Relaxed structures: R-3m Sb2Te3(0001) on Pna21 MgSiN2(010)

5 cells of Sb2Te3(0001) on 3 of MgSiN2(010), with [10-10] along [101]; the film is strained by +2.9% and −3.9% in the plane and +0.6% along its normal. The learned potential PET-MAD placed the film on the substrate, for up to three pairs of terminations. DFT then relaxed up to 6 Å on each side of the interface, with the rest of the substrate held and the rest of the film rigid, and the same atoms of each slab alone.

The interface (36 Mg, 72 N, 30 Sb, 36 Si and 45 Te atoms), relaxed in r2SCAN+rVV10:
219
Lattice="4.9739 5.2609 0 -9.9478 5.2609 0 0 0 64" pbc="T T F"
N -2.08 2.103 7.491
N -7.054 7.364 7.491
N -2.08 7.364 7.491
Mg -0.058 2.171 7.648
Mg -5.032 7.432 7.648
Mg -0.058 7.432 7.648
N -9.226 5.533 7.887
N -4.252 5.533 7.887
N 0.722 5.533 7.887
Si -7.601 5.908 7.984
Si -2.627 5.908 7.984
Si 2.347 5.908 7.984
N -6.746 4.99 9.115
N -1.772 4.99 9.115
N 3.202 4.99 9.115
Mg -2.499 3.116 9.225
Mg 2.475 3.116 9.225
Mg -2.499 8.377 9.225
Si -5.016 4.886 9.287
Si -0.042 4.886 9.287
Si -5.016 10.147 9.287
N -4.597 3.203 9.469
N 0.377 3.203 9.469
N -4.597 8.464 9.469
N 0.383 0.575 10.707
N -4.591 5.836 10.707
N 0.383 5.836 10.707
Si -0.068 2.266 10.885
Mg -7.457 5.713 10.95
Mg -2.483 5.713 10.95
Mg 2.491 5.713 10.95
Si -5.042 7.527 10.885
Si -0.068 7.527 10.885
N -1.794 2.385 11.079
N -6.768 7.646 11.079
N -1.795 7.646 11.079
N -4.277 2.888 12.312
N 0.696 2.888 12.312
N -4.277 8.149 12.312
Si -2.552 3 12.507
Si 2.422 3 12.507
Mg -4.976 4.82 12.49
Mg -0.003 4.82 12.49
Si -2.552 8.261 12.507
Mg -4.976 10.081 12.49
N -7.078 4.688 12.7
N -2.104 4.688 12.7
N 2.87 4.688 12.7
N -2.104 2.057 13.92
N -7.078 7.318 13.92
N -2.104 7.318 13.92
Mg -0.003 2.189 14.13
Si -7.525 5.631 14.113
Si -2.552 5.631 14.113
Si 2.422 5.631 14.113
Mg -4.976 7.45 14.13
Mg -0.003 7.45 14.13
N -9.254 5.518 14.305
N -4.28 5.518 14.305
N 0.694 5.518 14.305
N -6.767 5.004 15.538
N -1.793 5.004 15.538
N 3.181 5.004 15.538
Mg -2.489 3.072 15.713
Mg 2.484 3.072 15.713
Si -5.038 4.891 15.73
Si -0.065 4.891 15.73
Mg -2.489 8.332 15.713
Si -5.038 10.152 15.73
N -4.591 3.204 15.923
N 0.383 3.204 15.923
N -4.591 8.464 15.923
N 0.383 0.573 17.143
N -4.591 5.834 17.143
N 0.383 5.834 17.143
Si -0.065 2.261 17.335
Si -5.038 7.521 17.335
Si -0.065 7.521 17.335
Mg -7.463 5.702 17.352
Mg -2.489 5.702 17.352
Mg 2.485 5.702 17.352
N -1.793 2.373 17.528
N -6.767 7.634 17.528
N -1.793 7.634 17.528
N -4.28 2.888 18.76
N 0.694 2.888 18.76
N -4.28 8.148 18.76
Mg -4.976 4.82 18.936
Mg -0.003 4.82 18.936
Mg -4.976 10.081 18.936
Si -2.552 3 18.953
Si 2.422 3 18.953
Si -2.552 8.261 18.953
N -7.078 4.688 19.145
N -2.104 4.688 19.145
N 2.87 4.688 19.145
N -2.104 2.057 20.365
N -7.078 7.318 20.365
N -2.104 7.318 20.365
Mg -0.003 2.185 20.576
Si -7.526 5.629 20.565
Si -2.55 5.63 20.566
Si 2.422 5.63 20.565
Mg -4.974 7.445 20.576
Mg -0.002 7.446 20.575
N -9.255 5.516 20.758
N -4.279 5.514 20.759
N 0.694 5.516 20.761
N -6.769 5.011 21.992
N -1.794 5.018 21.998
N 3.178 5.013 21.994
Mg -2.484 3.083 22.131
Mg 2.486 3.081 22.121
Mg -2.48 8.34 22.131
Si -5.04 4.892 22.191
Si -0.064 4.898 22.197
Si -5.041 10.153 22.19
N -4.593 3.199 22.362
N 0.378 3.202 22.365
N -4.588 8.462 22.363
N 0.372 0.569 23.605
N -4.592 5.827 23.605
N 0.388 5.836 23.615
Si -0.045 2.251 23.787
Mg -7.486 5.732 23.834
Mg -2.501 5.745 23.845
Mg 2.483 5.744 23.844
Si -5.013 7.51 23.783
Si -0.042 7.521 23.791
N -6.747 7.603 23.944
N -1.777 2.362 23.973
N -1.773 7.616 23.967
Si -2.63 3.284 25.104
Si 2.346 3.264 25.066
Si -2.636 8.518 25.109
N -4.262 2.939 25.182
N 0.722 2.904 25.177
N -4.264 8.156 25.186
Mg -5.043 4.847 25.466
Mg -0.033 4.818 25.463
Mg -5.001 10.078 25.467
N -7.082 4.739 25.561
N 2.904 4.72 25.559
N -2.067 4.75 25.576
Te -5.546 6.312 28.208
Te -1.637 7.384 28.189
Te -2.623 3.113 28.324
Te 1.293 4.339 28.314
Te -9.562 5.373 28.365
Sb -7.176 4.524 29.881
Sb -3.284 5.63 29.92
Sb -0.299 2.555 30.04
Sb 0.688 6.659 29.998
Sb -6.228 8.821 30.067
Te 3.005 5.828 31.948
Te -3.954 7.985 31.912
Te -4.948 3.785 32.003
Te -0.987 4.794 32.035
Te -7.909 6.904 31.991
Sb -2.617 2.945 33.971
Sb 1.362 3.997 33.971
Sb -5.601 6.101 33.971
Sb -1.622 7.153 33.971
Sb -4.606 10.31 33.971
Te -0.29 2.22 35.68
Te -7.253 4.324 35.68
Te -3.274 5.376 35.68
Te 0.705 6.428 35.68
Te -6.258 8.533 35.68
Te -4.96 3.76 38.739
Te -0.981 4.812 38.739
Te 2.998 5.865 38.739
Te -7.944 6.917 38.739
Te -3.965 7.969 38.739
Sb -2.637 3.033 40.445
Sb 1.343 4.085 40.445
Sb -9.6 5.138 40.445
Sb -5.621 6.19 40.445
Sb -1.642 7.242 40.445
Te -0.304 2.286 42.429
Te -7.267 4.391 42.429
Te -3.288 5.443 42.429
Te 0.691 6.495 42.429
Te -6.272 8.599 42.429
Sb -4.938 3.646 44.413
Sb -0.959 4.698 44.413
Sb 3.02 5.75 44.413
Sb -7.922 6.803 44.413
Sb -3.943 7.855 44.413
Te -2.611 2.921 46.121
Te 1.368 3.973 46.121
Te -5.595 6.078 46.121
Te -1.616 7.13 46.121
Te -4.601 10.286 46.121
Te -0.318 2.357 49.181
Te -7.281 4.462 49.181
Te -3.302 5.514 49.181
Te 0.677 6.566 49.181
Te -6.286 8.67 49.181
Sb -4.958 3.735 50.886
Sb -0.978 4.787 50.886
Sb 3.001 5.839 50.886
Sb -7.942 6.891 50.886
Sb -3.963 7.943 50.886
Te -2.619 2.942 52.859
Te 1.36 3.994 52.859
Te -5.604 6.098 52.859
Te -1.625 7.151 52.859
Te -4.609 10.307 52.859
Sb -0.286 2.161 54.84
Sb -7.25 4.265 54.84
Sb -3.271 5.317 54.84
Sb 0.709 6.37 54.84
Sb -6.255 8.474 54.84
Te -4.919 3.522 56.543
Te -0.94 4.574 56.543
Te 3.039 5.627 56.543
Te -7.904 6.679 56.543
Te -3.924 7.731 56.543

The strained slab of R-3m Sb2Te3(0001) alone (30 Sb and 45 Te atoms), relaxed in r2SCAN+rVV10:
75
Lattice="4.9739 5.2609 0 -9.9478 5.2609 0 0 0 43.2" pbc="T T F"
Te -2.646 3.168 7.485
Te 1.334 4.22 7.485
Te -9.609 5.273 7.485
Te -5.63 6.325 7.485
Te -1.651 7.377 7.485
Sb -0.315 2.426 9.184
Sb -7.279 4.53 9.184
Sb -3.3 5.583 9.184
Sb 0.679 6.635 9.184
Sb -6.284 8.739 9.184
Te -4.945 3.752 11.167
Te -0.966 4.804 11.167
Te 3.013 5.856 11.167
Te -7.93 6.908 11.167
Te -3.95 7.961 11.167
Sb -2.608 2.95 13.144
Sb 1.371 4.002 13.144
Sb -5.592 6.107 13.144
Sb -1.613 7.159 13.144
Sb -4.597 10.315 13.144
Te -0.281 2.225 14.852
Te -7.244 4.329 14.852
Te -3.265 5.382 14.852
Te 0.714 6.434 14.852
Te -6.25 8.538 14.852
Te -4.951 3.766 17.912
Te -0.972 4.818 17.912
Te 3.007 5.87 17.912
Te -7.935 6.922 17.912
Te -3.956 7.974 17.912
Sb -2.628 3.039 19.617
Sb 1.352 4.091 19.617
Sb -9.591 5.143 19.617
Sb -5.612 6.195 19.617
Sb -1.633 7.247 19.617
Te -0.295 2.292 21.602
Te -7.258 4.396 21.602
Te -3.279 5.448 21.602
Te 0.7 6.5 21.602
Te -6.263 8.605 21.602
Sb -4.929 3.651 23.585
Sb -0.95 4.704 23.585
Sb 3.029 5.756 23.585
Sb -7.913 6.808 23.585
Sb -3.934 7.86 23.585
Te -2.602 2.926 25.294
Te 1.377 3.979 25.294
Te -5.586 6.083 25.294
Te -1.607 7.135 25.294
Te -4.592 10.292 25.294
Te -0.309 2.363 28.353
Te -7.272 4.467 28.353
Te -3.293 5.519 28.353
Te 0.686 6.571 28.353
Te -6.277 8.676 28.353
Sb -4.949 3.74 30.059
Sb -0.97 4.792 30.059
Sb 3.01 5.844 30.059
Sb -7.933 6.896 30.059
Sb -3.954 7.949 30.059
Te -2.61 2.947 32.031
Te 1.369 3.999 32.031
Te -5.595 6.104 32.031
Te -1.616 7.156 32.031
Te -4.6 10.313 32.031
Sb -0.277 2.166 34.013
Sb -7.241 4.271 34.013
Sb -3.262 5.323 34.013
Sb 0.717 6.375 34.013
Sb -6.246 8.479 34.013
Te -4.91 3.528 35.715
Te -0.931 4.58 35.715
Te 3.048 5.632 35.715
Te -7.895 6.684 35.715
Te -3.915 7.736 35.715

The interface (36 Mg, 72 N, 30 Sb, 36 Si and 45 Te atoms), relaxed in r2SCAN+rVV10:
219
Lattice="4.9739 5.2609 0 -9.9478 5.2609 0 0 0 64" pbc="T T F"
N -4.306 2.891 7.535
N 0.668 2.891 7.535
N -4.306 8.152 7.535
Mg -5.025 4.757 7.69
Mg -0.051 4.757 7.69
Mg -5.025 10.018 7.69
Si -2.768 3.144 8.015
Si 2.206 3.144 8.015
N -7.038 4.677 7.957
N -2.064 4.677 7.957
N 2.91 4.677 7.957
Si -2.768 8.405 8.015
N -2.09 2.048 9.139
N -7.064 7.309 9.139
N -2.09 7.309 9.139
Mg -0.035 2.175 9.307
Si -7.532 5.628 9.324
Si -2.558 5.628 9.324
Si 2.416 5.628 9.324
Mg -5.009 7.436 9.307
Mg -0.035 7.436 9.307
N -9.258 5.516 9.51
N -4.284 5.516 9.51
N 0.69 5.516 9.51
N -6.772 5.019 10.763
N -1.798 5.019 10.763
N 3.176 5.019 10.763
Si -5.041 4.893 10.942
Si -0.067 4.893 10.942
Si -5.041 10.154 10.942
Mg -2.49 3.079 10.962
Mg 2.484 3.079 10.962
Mg -2.49 8.339 10.962
N -4.601 3.203 11.136
N 0.373 3.203 11.136
N -4.601 8.464 11.136
N 0.38 0.576 12.355
N -4.593 5.836 12.355
N 0.381 5.836 12.355
Si -0.065 2.261 12.553
Mg -7.463 5.702 12.57
Mg -2.489 5.702 12.57
Mg 2.485 5.702 12.57
Si -5.038 7.521 12.553
Si -0.065 7.521 12.553
N -1.793 2.373 12.745
N -6.767 7.634 12.745
N -1.793 7.634 12.745
N -4.28 2.888 13.978
N 0.694 2.888 13.978
N -4.28 8.148 13.978
Si -2.552 3 14.17
Si 2.422 3 14.17
Mg -4.976 4.82 14.153
Mg -0.003 4.82 14.153
Si -2.552 8.261 14.17
Mg -4.976 10.081 14.153
N -7.078 4.688 14.363
N -2.104 4.688 14.363
N 2.87 4.688 14.363
N -2.104 2.057 15.583
N -7.078 7.318 15.583
N -2.104 7.318 15.583
Mg -0.003 2.189 15.792
Si -7.525 5.631 15.775
Si -2.552 5.631 15.775
Si 2.422 5.631 15.775
Mg -4.976 7.45 15.792
Mg -0.003 7.45 15.792
N -9.254 5.518 15.968
N -4.28 5.518 15.968
N 0.694 5.518 15.968
N -6.767 5.004 17.2
N -1.793 5.004 17.2
N 3.181 5.004 17.2
Mg -2.489 3.072 17.376
Mg 2.484 3.072 17.376
Si -5.038 4.891 17.393
Si -0.065 4.891 17.393
Mg -2.489 8.332 17.376
Si -5.038 10.152 17.393
N -4.591 3.204 17.585
N 0.383 3.204 17.585
N -4.591 8.464 17.585
N 0.383 0.573 18.805
N -4.591 5.834 18.805
N 0.383 5.834 18.805
Si -0.065 2.261 18.998
Mg -7.463 5.702 19.015
Mg -2.489 5.702 19.015
Mg 2.485 5.702 19.015
Si -5.038 7.521 18.998
Si -0.065 7.521 18.998
N -1.793 2.373 19.191
N -6.767 7.634 19.191
N -1.793 7.634 19.191
N -4.28 2.888 20.423
N 0.694 2.888 20.423
N -4.28 8.148 20.423
Si -2.55 2.999 20.622
Si 2.423 3 20.623
Mg -4.984 4.812 20.59
Mg -0.006 4.815 20.594
Si -2.551 8.26 20.622
Mg -4.981 10.077 20.595
N -7.081 4.688 20.814
N -2.102 4.686 20.811
N 2.869 4.687 20.815
N -2.114 2.058 22.039
N -7.088 7.322 22.041
N -2.114 7.319 22.039
Mg -0.006 2.184 22.217
Si -7.533 5.629 22.232
Si -2.558 5.625 22.228
Si 2.417 5.626 22.235
Mg -4.977 7.439 22.209
Mg -0.005 7.439 22.217
N -9.266 5.507 22.404
N -4.291 5.497 22.395
N 0.684 5.499 22.406
N -6.776 5.005 23.662
N -1.804 4.997 23.657
N 3.171 5.002 23.668
Si -5.048 4.89 23.839
Si -0.078 4.895 23.847
Si -5.049 10.163 23.847
Mg -2.525 3.075 23.868
Mg 2.447 3.082 23.877
Mg -2.513 8.345 23.872
N -4.575 3.211 24.039
N 0.393 3.215 24.047
N -4.569 8.482 24.028
Si -5.242 7.376 25.143
N 0.428 0.594 25.207
Si -0.275 2.126 25.188
N -4.542 5.848 25.188
N 0.413 5.837 25.215
Si -0.26 7.389 25.196
Mg -7.506 5.736 25.514
Mg -2.526 5.745 25.487
Mg 2.435 5.72 25.527
N -1.838 2.349 25.629
N -6.778 7.628 25.641
N -1.816 7.636 25.637
Te 3.844 4.43 28.109
Te 0.018 3.279 28.176
Te -4.024 2.334 28.255
Te -6.984 5.394 28.388
Te -3.005 6.423 28.367
Sb -1.644 1.484 29.834
Sb 2.286 2.656 29.884
Sb -0.645 5.761 29.963
Sb -4.577 4.665 30.067
Sb -3.668 8.935 30.079
Te 0.637 0.723 31.927
Te -1.413 8.068 31.918
Te -2.336 3.89 31.986
Te 1.648 4.938 31.978
Te -5.345 7.013 32.032
Sb -0.025 3.063 33.964
Sb -6.988 5.167 33.964
Sb -3.009 6.22 33.964
Sb 0.97 7.272 33.964
Sb -5.993 9.376 33.964
Te -1.677 1.286 35.672
Te -4.661 4.442 35.672
Te -0.682 5.495 35.672
Te -7.645 7.599 35.672
Te -3.666 8.651 35.672
Te 0.617 0.722 38.732
Te -2.368 3.879 38.732
Te 1.611 4.931 38.732
Te -5.352 7.035 38.732
Te -1.373 8.087 38.732
Sb -0.044 3.152 40.437
Sb 3.935 4.204 40.437
Sb -7.008 5.256 40.437
Sb -3.029 6.308 40.437
Sb 0.951 7.36 40.437
Te -1.69 1.353 42.422
Te -4.675 4.509 42.422
Te -0.696 5.561 42.422
Te -7.659 7.665 42.422
Te -3.68 8.718 42.422
Sb -2.346 3.764 44.405
Sb 1.633 4.817 44.405
Sb -9.309 5.869 44.405
Sb -5.33 6.921 44.405
Sb -1.351 7.973 44.405
Te -0.019 3.04 46.114
Te -6.982 5.144 46.114
Te -3.003 6.196 46.114
Te 0.976 7.248 46.114
Te -5.987 9.352 46.114
Te -1.705 1.423 49.173
Te 2.275 2.476 49.173
Te -4.689 4.58 49.173
Te -0.71 5.632 49.173
Te -3.694 8.789 49.173
Sb 0.619 0.696 50.879
Sb -2.365 3.853 50.879
Sb 1.614 4.905 50.879
Sb -5.35 7.01 50.879
Sb -1.371 8.062 50.879
Te -0.027 3.06 52.851
Te -6.991 5.165 52.851
Te -3.011 6.217 52.851
Te 0.968 7.269 52.851
Te -5.996 9.373 52.851
Sb -1.673 1.227 54.833
Sb -4.658 4.384 54.833
Sb -0.678 5.436 54.833
Sb -7.642 7.54 54.833
Sb -3.663 8.592 54.833
Te -2.327 3.64 56.535
Te 1.652 4.693 56.535
Te -9.29 5.745 56.535
Te -5.311 6.797 56.535
Te -1.332 7.849 56.535
